Relaxed surfaces of Ti3Re2Cd (P4/mmm)

Miller indices refer to the conventional cell with roughly a = 3.2 Å, c = 9.9 Å. A slab's termination, or an adsorbate's site, needn't be the most stable one. Unless it was free, the lattice is the bulk crystal's, which may come from another functional.

A (001) slab with Cd3 beyond the crystal's formula (Cd4Re2Ti3), relaxed in r2SCAN:
9
Lattice="3.1607 0 0 0 3.1607 0 0 0 28.3486" pbc="T T F"
Cd 0 0 7.237
Cd 1.58 1.58 9.266
Ti 0 0 11.231
Re 1.58 1.58 12.595
Ti 0 0 14.174
Re 1.58 1.58 15.754
Ti 0 0 17.117
Cd 1.58 1.58 19.083
Cd 0 0 21.111

A (001) slab with Cd2Ti beyond the crystal's formula (Cd3Re2Ti4), relaxed in r2SCAN:
9
Lattice="3.1607 0 0 0 3.1607 0 0 0 27.6496" pbc="T T F"
Cd 1.58 1.58 7.051
Ti 0 0 9.016
Re 1.58 1.58 10.474
Ti 0 0 11.925
Cd 1.58 1.58 13.825
Ti 0 0 15.725
Re 1.58 1.58 17.175
Ti 0 0 18.633
Cd 1.58 1.58 20.599

A (001) slab with Cd beyond the crystal's formula (Cd2Re2Ti3), relaxed in r2SCAN:
7
Lattice="3.1607 0 0 0 3.1607 0 0 0 24.4854" pbc="T T F"
Cd 1.58 1.58 7.304
Ti 0 0 9.278
Re 1.58 1.58 10.659
Ti 0 0 12.243
Re 1.58 1.58 13.827
Ti 0 0 15.208
Cd 1.58 1.58 17.181

A (001) slab with Cd2Ti3 beyond the crystal's formula (Cd3Re2Ti6), relaxed in r2SCAN:
11
Lattice="3.1607 0 0 0 3.1607 0 0 0 34.2708" pbc="T T F"
Cd 2.586 0.005 8.644
Ti 1.006 1.585 10.543
Ti 2.586 0.004 12.297
Re 1.006 1.583 13.818
Ti 2.586 0 15.219
Cd 1.006 1.58 17.135
Ti 2.586 0 19.052
Re 1.006 1.578 20.453
Ti 2.586 3.157 21.974
Ti 1.006 1.575 23.728
Cd 2.586 3.156 25.627
